Relaxed crystal structures

CaPt3P2F2 (P63/mmc), relaxed in r2SCAN:
{"group": "P6_3/mmc", "cell": {"a": 3.718, "c": 25.759}, "sites": [["Ca", "2a", 0, 0, 0], ["Pt", "2b", 0, 0, 0.25], ["Pt", "4f", "1/3", "2/3", 0.182], ["P", "4e", 0, 0, 0.1544], ["F", "4f", "1/3", "2/3", 0.0338]]}

CaPt3P2F2 (Pc), relaxed in r2SCAN:
{"group": "Pc", "cell": {"a": 16.253, "b": 5.542, "c": 5.637, "beta": 99.16}, "sites": [["Ca", "2a", 0, 0.2117, 0], ["Ca", "2a", 0.1522, 0.2845, 0.6022], ["Pt", "2a", 0.3302, 0.2275, 0.1183], ["Pt", "2a", 0.3393, 0.2785, 0.603], ["Pt", "2a", 0.4549, 0.0223, 0.8693], ["Pt", "2a", 0.4714, 0.4858, 0.4005], ["Pt", "2a", 0.6209, 0.2552, 0.9101], ["Pt", "2a", 0.7922, 0.2491, 0.4885], ["P", "2a", 0.5713, 0.1806, 0.5124], ["P", "2a", 0.6602, 0.3512, 0.3172], ["P", "2a", 0.758, 0.1493, 0.8674], ["P", "2a", 0.8385, 0.3618, 0.1265], ["F", "2a", 0.0566, 0.4923, 0.2817], ["F", "2a", 0.0898, 0.0165, 0.3064], ["F", "2a", 0.1945, 0.3399, 0.0105], ["F", "2a", 0.9311, 0.1243, 0.6247]]}

CaPtP2F2 (P21/c), no spin, relaxed in r2SCAN:
{"group": "P2_1/c", "cell": {"a": 17.216, "b": 5.665, "c": 5.691, "beta": 93.25}, "sites": [["Pt", "2a", 0, 0, 0], ["P", "4e", 0.0375, 0.1092, 0.3946], ["P", "4e", 0.1303, 0.896, 0.9075], ["Pt", "4e", 0.1607, 0.0003, 0.5169], ["P", "4e", 0.203, 0.1166, 0.143], ["F", "4e", 0.2867, 0.8729, 0.6064], ["Ca", "4e", 0.3497, 0.9717, 0.9559], ["F", "4e", 0.4149, 0.253, 0.2221], ["F", "4e", 0.4305, 0.762, 0.2317], ["Ca", "2d", 0.5, 0, 0.5]]}

CaPt3P2F2 (P1), relaxed in r2SCAN:
{"group": "P1", "cell": {"a": 4.283, "b": 4.158, "c": 14.681, "alpha": 90.87, "beta": 87.64, "gamma": 79.29}, "sites": [["P", "1a", 0, 0.5, 0.922], ["Pt", "1a", 0.0629, 0.0001, -0.0004], ["Pt", "1a", 0.4926, 0.4249, 0.9969], ["P", "1a", 0.5826, -0.0965, 0.0747], ["Pt", "1a", 0.1841, 0.1166, 0.1949], ["Pt", "1a", 0.7384, 0.6886, 0.2149], ["P", "1a", 0.2498, 0.5893, 0.2681], ["Pt", "1a", 0.441, -0.1941, 0.4038], ["Pt", "1a", 0.0125, 0.3795, 0.4011], ["P", "1a", 0.7172, 0.1001, 0.4768], ["F", "1a", 0.5061, 0.3354, 0.5689], ["F", "1a", 0.916, -0.0951, 0.5715], ["Ca", "1a", 0.0405, 0.4369, 0.6597], ["F", "1a", 0.0639, -0.0446, 0.7381], ["F", "1a", 0.5493, 0.4545, 0.7392], ["Ca", "1a", 0.5373, -0.0407, 0.8228]]}

Pt2P (P21), no spin, relaxed in r2SCAN:
{"group": "P2_1", "cell": {"a": 4.203, "b": 5.32, "c": 4.501, "beta": 104.39}, "sites": [["Pt", "2a", 0.062, 0, 0.35], ["Pt", "2a", 0.3527, 0.5185, 0.2378], ["P", "2a", 0.2008, 0.8563, 0.9019]]}

CaPt3P2F2 (C2/m), relaxed in r2SCAN:
{"group": "C2/m", "cell": {"a": 6.575, "b": 3.658, "c": 23.264, "beta": 99.67}, "sites": [["Pt", "4i", 0.1929, 0, 0.038], ["P", "4i", 0.5393, 0, 0.0814], ["Pt", "4i", 0.1085, 0, 0.1484], ["Pt", "4i", 0.4903, 0, 0.2244], ["P", "4i", 0.177, 0, 0.2551], ["F", "4i", 0.4369, 0, 0.3924], ["Ca", "4i", 0.1262, 0, 0.4297], ["F", "4i", 0.8169, 0, 0.4665]]}

CaPt3P2F2 (C2/m), relaxed in r2SCAN:
{"group": "C2/m", "cell": {"a": 6.706, "b": 3.606, "c": 102.404, "beta": 89.04}, "sites": [["Pt", "4i", 0.1642, 0, 0.0084], ["P", "4i", 0.4777, 0, 0.0177], ["Pt", "4i", 0.0311, 0, 0.0333], ["P", "4i", 0.5844, 0, 0.0489], ["Pt", "4i", 0.8979, 0, 0.0582], ["Pt", "4i", 0.2262, 0, 0.0749], ["P", "4i", 0.5397, 0, 0.0843], ["Pt", "4i", 0.0931, 0, 0.0999], ["P", "4i", 0.6471, 0, 0.1155], ["Pt", "4i", 0.9607, 0, 0.1248], ["Pt", "4i", 0.2888, 0, 0.1415], ["P", "4i", 0.6024, 0, 0.1509], ["Pt", "4i", 0.156, 0, 0.1665], ["P", "4i", 0.7089, 0, 0.1821], ["Pt", "4i", 1.0226, 0, 0.1914], ["Pt", "4i", 0.351, 0, 0.2081], ["P", "4i", 0.6641, 0, 0.2176], ["Pt", "4i", 0.2162, 0, 0.233], ["P", "4i", 0.7671, 0, 0.2488], ["Pt", "4i", 1.0813, 0, 0.258], ["Pt", "4i", 0.4101, 0, 0.2748], ["P", "4i", 0.7234, 0, 0.2845], ["Pt", "4i", 0.2539, 0, 0.2995], ["Pt", "4i", 0.5801, 0, 0.3166], ["P", "4i", 0.2512, 0, 0.3234], ["F", "4i", 0.8988, 0, 0.3496], ["Ca", "4i", 0.5638, 0, 0.3579], ["F", "4i", 0.2321, 0, 0.3661], ["F", "4i", 0.549, 0, 0.3812], ["Ca", "4i", 0.2167, 0, 0.3894], ["F", "4i", 0.8845, 0, 0.3976], ["F", "4i", 0.2014, 0, 0.4128], ["Ca", "4i", 0.8691, 0, 0.421], ["F", "4i", 0.5368, 0, 0.4292], ["F", "4i", 0.8537, 0, 0.4444], ["Ca", "4i", 0.5215, 0, 0.4526], ["F", "4i", 0.1892, 0, 0.4608], ["F", "4i", 0.5061, 0, 0.476], ["Ca", "4i", 0.1738, 0, 0.4842], ["F", "4i", 0.8415, 0, 0.4924]]}

CaPt3P2F2 (C2/m), relaxed in r2SCAN:
{"group": "C2/m", "cell": {"a": 6.593, "b": 3.663, "c": 42.413, "beta": 91.79}, "sites": [["P", "4i", 0.0091, 0, 0.0261], ["Pt", "4i", 0.6826, 0, 0.0467], ["Pt", "4i", 0.3575, 0, 0.088], ["P", "4i", 0.0419, 0, 0.1107], ["Pt", "4i", 0.5691, 0, 0.1456], ["Pt", "4i", 0.2648, 0, 0.1858], ["P", "4i", 0.5884, 0, 0.208], ["Pt", "4i", 0.119, 0, 0.2446], ["Pt", "4i", 0.4669, 0, 0.2857], ["P", "4i", 0.1387, 0, 0.3021], ["F", "4i", 0.8104, 0, 0.3658], ["Ca", "4i", 0.4816, 0, 0.3857], ["F", "4i", 0.1544, 0, 0.4055], ["F", "4i", 0.4881, 0, 0.4421], ["Ca", "4i", 0.1606, 0, 0.4618], ["F", "4i", 0.8331, 0, 0.4815]]}

CaPt3P2F2 (C2/m), relaxed in r2SCAN:
{"group": "C2/m", "cell": {"a": 6.543, "b": 3.667, "c": 32.385, "beta": 95.45}, "sites": [["Pt", "2a", 0, 0, 0], ["P", "4i", 0.7716, 0, 0.0514], ["Pt", "4i", 0.1248, 0, 0.081], ["Pt", "4i", 0.4831, 0, 0.1346], ["P", "4i", 0.8162, 0, 0.1663], ["Pt", "4i", 0.3688, 0, 0.2133], ["Pt", "4i", 0.7328, 0, 0.2673], ["P", "4i", 0.4102, 0, 0.2896], ["F", "4i", 0.109, 0, 0.3731], ["Ca", "4i", 0.7886, 0, 0.3995], ["F", "4i", 0.4693, 0, 0.4257], ["F", "4i", 0.8195, 0, 0.4739], ["Ca", "2d", 0.5, 0, 0.5]]}

CaPt3P2F2 (C2/m), relaxed in r2SCAN:
{"group": "C2/m", "cell": {"a": 6.641, "b": 3.619, "c": 42.549, "beta": 92.9}, "sites": [["Pt", "4i", 0.8412, 0, 0.0203], ["P", "4i", 0.5359, 0, 0.0448], ["Pt", "4i", -0.0079, 0, 0.0802], ["P", "4i", 0.2025, 0, 0.1238], ["Pt", "4i", 0.879, 0, 0.1441], ["Pt", "4i", 0.5639, 0, 0.1847], ["P", "4i", 0.2572, 0, 0.2087], ["Pt", "4i", 0.7383, 0, 0.2444], ["Pt", "4i", 0.4181, 0, 0.2855], ["P", "4i", 0.7526, 0, 0.3022], ["F", "4i", 0.1167, 0, 0.3656], ["Ca", "4i", 0.4558, 0, 0.3857], ["F", "4i", 0.7924, 0, 0.4055], ["F", "4i", 0.4815, 0, 0.442], ["Ca", "4i", 0.8185, 0, 0.4618], ["F", "4i", 0.1554, 0, 0.4816]]}

CaPt3P2F2 (P-1), no spin, relaxed in r2SCAN:
{"group": "P-1", "cell": {"a": 3.773, "b": 7.331, "c": 42.714, "alpha": 89.93, "beta": 92.55, "gamma": 118.98}, "sites": [["Pt", "2i", 0.6839, 0.4191, 0.0202], ["Pt", "2i", 0.6899, 0.9234, 0.0209], ["P", "2i", 0.0402, 0.2613, 0.0412], ["P", "2i", 0.0338, 0.7555, 0.0407], ["Pt", "2i", 0.4385, 0.3904, 0.0839], ["Pt", "2i", 0.4306, 0.8266, 0.0836], ["P", "2i", 0.0909, 0.2769, 0.1266], ["P", "2i", 0.0872, 0.7702, 0.1265], ["Pt", "2i", 0.766, 0.4425, 0.1472], ["Pt", "2i", 0.7718, 0.9446, 0.1462], ["Pt", "2i", 0.4635, 0.1153, 0.1872], ["Pt", "2i", 0.4616, 0.6188, 0.1874], ["P", "2i", 0.116, 0.28, 0.2105], ["P", "2i", 0.1106, 0.7795, 0.2114], ["Pt", "2i", 0.1907, 0.0502, 0.2466], ["Pt", "2i", 0.184, 0.5459, 0.2466], ["Pt", "2i", 0.8874, 0.2228, 0.2875], ["Pt", "2i", 0.887, 0.7234, 0.2872], ["P", "2i", 0.2349, 0.0593, 0.3038], ["P", "2i", 0.2346, 0.5599, 0.3037], ["F", "2i", 0.5889, 0.3981, 0.3668], ["F", "2i", 0.5888, 0.8979, 0.3668], ["Ca", "2i", 0.936, 0.2346, 0.3865], ["Ca", "2i", 0.936, 0.7346, 0.3865], ["F", "2i", 0.2863, 0.072, 0.4061], ["F", "2i", 0.2863, 0.572, 0.4061], ["F", "2i", 0.9622, 0.241, 0.4425], ["F", "2i", 0.9623, 0.741, 0.4425], ["Ca", "2i", 0.3121, 0.0782, 0.4621], ["Ca", "2i", 0.312, 0.5782, 0.4621], ["F", "2i", 0.6618, 0.4155, 0.4816], ["F", "2i", 0.6618, 0.9155, 0.4816]]}

CaPt3P2F2 (C2/m), relaxed in r2SCAN:
{"group": "C2/m", "cell": {"a": 6.605, "b": 3.678, "c": 104.721, "beta": 91.23}, "sites": [["Pt", "4i", 0.1663, 0, 0.0083], ["P", "4i", 0.5016, 0, 0.0166], ["Pt", "4i", 0.321, 0, 0.034], ["P", "4i", 0.5131, 0, 0.0515], ["Pt", "4i", 0.1835, 0, 0.0598], ["Pt", "4i", 0.8624, 0, 0.0765], ["P", "4i", 0.5327, 0, 0.0847], ["Pt", "4i", 0.7249, 0, 0.1022], ["P", "4i", 0.5447, 0, 0.1196], ["Pt", "4i", 0.8799, 0, 0.1279], ["Pt", "4i", 0.2123, 0, 0.1446], ["P", "4i", 0.5475, 0, 0.1528], ["Pt", "4i", 0.3676, 0, 0.1703], ["P", "4i", 0.5592, 0, 0.1878], ["Pt", "4i", 0.2297, 0, 0.196], ["Pt", "4i", 0.9091, 0, 0.2127], ["P", "4i", 0.5796, 0, 0.2209], ["Pt", "4i", 0.7731, 0, 0.2384], ["P", "4i", 0.5913, 0, 0.2558], ["Pt", "4i", 0.9281, 0, 0.264], ["Pt", "4i", 0.2679, 0, 0.2805], ["P", "4i", 0.589, 0, 0.2901], ["Pt", "4i", 0.1188, 0, 0.3046], ["Pt", "4i", 0.4618, 0, 0.3212], ["P", "4i", 0.1318, 0, 0.3278], ["F", "4i", 0.7972, 0, 0.3534], ["Ca", "4i", 0.467, 0, 0.3614], ["F", "4i", 0.1383, 0, 0.3694], ["F", "4i", 0.4701, 0, 0.3842], ["Ca", "4i", 0.1411, 0, 0.3921], ["F", "4i", 0.8122, 0, 0.4], ["F", "4i", 0.1441, 0, 0.415], ["Ca", "4i", 0.8151, 0, 0.423], ["F", "4i", 0.4862, 0, 0.4309], ["F", "4i", 0.818, 0, 0.4458], ["Ca", "4i", 0.4891, 0, 0.4538], ["F", "4i", 0.1601, 0, 0.4617], ["F", "4i", 0.492, 0, 0.4767], ["Ca", "4i", 0.163, 0, 0.4846], ["F", "4i", 0.8341, 0, 0.4925]]}

CaPt3P2F2 (C2/m), relaxed in r2SCAN:
{"group": "C2/m", "cell": {"a": 6.69, "b": 3.598, "c": 103.843, "beta": 90.86}, "sites": [["Pt", "4i", 0.8373, 0, 0.0083], ["P", "4i", 0.5275, 0, 0.0182], ["Pt", "4i", 0.9756, 0, 0.0328], ["P", "4i", 0.1715, 0, 0.0508], ["Pt", "4i", 0.8453, 0, 0.0589], ["Pt", "4i", 0.5261, 0, 0.0754], ["P", "4i", 0.222, 0, 0.0857], ["Pt", "4i", 0.6677, 0, 0.0999], ["P", "4i", 0.8607, 0, 0.118], ["Pt", "4i", 0.5344, 0, 0.1261], ["Pt", "4i", 0.2148, 0, 0.1426], ["P", "4i", 0.9107, 0, 0.1529], ["Pt", "4i", 0.3575, 0, 0.1671], ["P", "4i", 0.5487, 0, 0.1853], ["Pt", "4i", 0.2225, 0, 0.1934], ["Pt", "4i", 0.903, 0, 0.2099], ["P", "4i", 0.5995, 0, 0.2203], ["Pt", "4i", 0.0452, 0, 0.2344], ["P", "4i", 0.2388, 0, 0.2525], ["Pt", "4i", 0.9123, 0, 0.2607], ["Pt", "4i", 0.5892, 0, 0.2773], ["P", "4i", 0.2784, 0, 0.2871], ["Pt", "4i", 0.7513, 0, 0.3018], ["Pt", "4i", 0.4241, 0, 0.3186], ["P", "4i", 0.7528, 0, 0.3254], ["F", "4i", 0.106, 0, 0.3513], ["Ca", "4i", 0.4406, 0, 0.3595], ["F", "4i", 0.772, 0, 0.3676], ["F", "4i", 0.4548, 0, 0.3826], ["Ca", "4i", 0.7867, 0, 0.3907], ["F", "4i", 0.1186, 0, 0.3988], ["F", "4i", 0.8014, 0, 0.4138], ["Ca", "4i", 0.1334, 0, 0.4219], ["F", "4i", 0.4653, 0, 0.43], ["F", "4i", 0.1481, 0, 0.4451], ["Ca", "4i", 0.48, 0, 0.4531], ["F", "4i", 0.8119, 0, 0.4612], ["F", "4i", 0.4947, 0, 0.4763], ["Ca", "4i", 0.8267, 0, 0.4844], ["F", "4i", 0.1586, 0, 0.4925]]}

Pt3P2 (Cmcm), no spin, relaxed in r2SCAN:
{"group": "Cmcm", "cell": {"a": 3.609, "b": 6.626, "c": 14.379}, "sites": [["Pt", "8f", 0, 0.1622, 0.0615], ["P", "8f", 0, 0.4917, 0.1225], ["Pt", "4c", 0, 0.308, 0.25]]}

Pt3P2 (Cm), no spin, relaxed in r2SCAN:
{"group": "Cm", "cell": {"a": 6.8, "b": 3.472, "c": 7.393, "beta": 107.12}, "sites": [["Pt", "2a", 0, 0, 0], ["P", "2a", 0.267, 0, 0.2695], ["Pt", "2a", 0.9832, 0, 0.3903], ["Pt", "2a", 0.7457, 0, 0.6373], ["P", "2a", 0.4927, 0, 0.7877]]}

CaPt3P2F2 (C2/m), relaxed in r2SCAN:
{"group": "C2/m", "cell": {"a": 6.541, "b": 3.662, "c": 62.51, "beta": 88.38}, "sites": [["Ca", "4i", -0.0173, 0, 0.0781], ["Ca", "4i", 0.3391, 0, 0.974], ["Ca", "4i", 0.3044, 0, 0.1299], ["Pt", "4i", -0.1352, 0, 0.7064], ["Pt", "4i", 0.2869, 0, 0.1984], ["Pt", "4i", 0.2373, 0, 0.3604], ["Pt", "4i", 0.2014, 0, 0.4518], ["Pt", "4i", 0.1607, 0, 0.5136], ["Pt", "4i", 0.121, 0, 0.5759], ["Pt", "4i", 0.0906, 0, 0.6677], ["Pt", "4i", 0.0478, 0, 0.7739], ["Pt", "4i", 0.1882, 0, 0.7328], ["P", "4i", 0.038, 0, 0.813], ["P", "4i", 0.5055, 0, 0.2504], ["P", "4i", 0.5937, 0, 0.3166], ["P", "4i", 0.5651, 0, 0.3746], ["P", "4i", 0.5529, 0, 0.4097], ["P", "4i", 0.5187, 0, 0.4688], ["F", "4i", -0.011, 0, 0.0395], ["F", "4i", -0.0234, 0, 0.1164], ["F", "4i", 0.3664, 0, 0.8564], ["F", "4i", 0.3453, 0, 0.9354], ["F", "4i", 0.3329, 0, 0.0126], ["F", "4i", 0.3108, 0, 0.0916]]}

CaPt3P2F2 (C2/m), no spin, relaxed in r2SCAN:
{"group": "C2/m", "cell": {"a": 6.572, "b": 3.64, "c": 42.624, "beta": 92.98}, "sites": [["F", "4i", 0.8435, 0, 0.0184], ["Ca", "4i", 0.1813, 0, 0.0382], ["F", "4i", 0.5191, 0, 0.0581], ["F", "4i", 0.2059, 0, 0.0946], ["Ca", "4i", 0.5435, 0, 0.1144], ["F", "4i", 0.8829, 0, 0.1345], ["P", "4i", 0.2468, 0, 0.1982], ["Pt", "4i", 0.579, 0, 0.215], ["Pt", "4i", 0.2681, 0, 0.2557], ["P", "4i", 0.8413, 0, 0.2912], ["Pt", "4i", 0.1588, 0, 0.316], ["Pt", "4i", 0.5013, 0, 0.3548], ["P", "4i", 0.9824, 0, 0.3889], ["Pt", "4i", 0.3087, 0, 0.4118], ["Pt", "4i", 0.6559, 0, 0.4532], ["P", "4i", 0.9934, 0, 0.474]]}

CaPt3P2F2 (C2/m), no spin, relaxed in r2SCAN:
{"group": "C2/m", "cell": {"a": 6.524, "b": 3.678, "c": 102.35, "beta": 91.73}, "sites": [["Pt", "4i", 0.1682, 0, 0.0083], ["P", "4i", 0.5, 0, 0.019], ["Pt", "4i", 0.8275, 0, 0.0294], ["Pt", "4i", 0.167, 0, 0.0462], ["P", "4i", 0.5017, 0, 0.055], ["P", "4i", 0.5135, 0, 0.0764], ["Pt", "4i", 0.8482, 0, 0.0851], ["Pt", "4i", 0.1873, 0, 0.102], ["P", "4i", 0.5154, 0, 0.1124], ["Pt", "4i", 0.8476, 0, 0.1231], ["Pt", "4i", 0.1848, 0, 0.1397], ["P", "4i", 0.5158, 0, 0.1504], ["Pt", "4i", 0.8435, 0, 0.1608], ["Pt", "4i", 0.1824, 0, 0.1777], ["P", "4i", 0.5172, 0, 0.1865], ["P", "4i", 0.525, 0, 0.208], ["Pt", "4i", 0.8615, 0, 0.2166], ["Pt", "4i", 0.2061, 0, 0.2337], ["P", "4i", 0.5314, 0, 0.2434], ["Pt", "4i", 1.0017, 0, 0.2573], ["Pt", "4i", 0.3408, 0, 0.2734], ["P", "4i", 0.6575, 0, 0.2837], ["Pt", "4i", 0.223, 0, 0.2985], ["Pt", "4i", 0.9021, 0, 0.3154], ["P", "4i", 0.2343, 0, 0.3224], ["F", "4i", 0.5867, 0, 0.3489], ["Ca", "4i", 0.9235, 0, 0.3572], ["F", "4i", 0.2593, 0, 0.3654], ["F", "4i", 0.9378, 0, 0.3806], ["Ca", "4i", 0.2737, 0, 0.3888], ["F", "4i", 0.6096, 0, 0.3971], ["F", "4i", 0.2881, 0, 0.4124], ["Ca", "4i", 0.6241, 0, 0.4206], ["F", "4i", 0.96, 0, 0.4288], ["F", "4i", 0.6385, 0, 0.4442], ["Ca", "4i", 0.9744, 0, 0.4524], ["F", "4i", 0.3104, 0, 0.4606], ["F", "4i", 0.9889, 0, 0.4759], ["Ca", "4i", 0.3248, 0, 0.4841], ["F", "4i", 0.6608, 0, 0.4923]]}
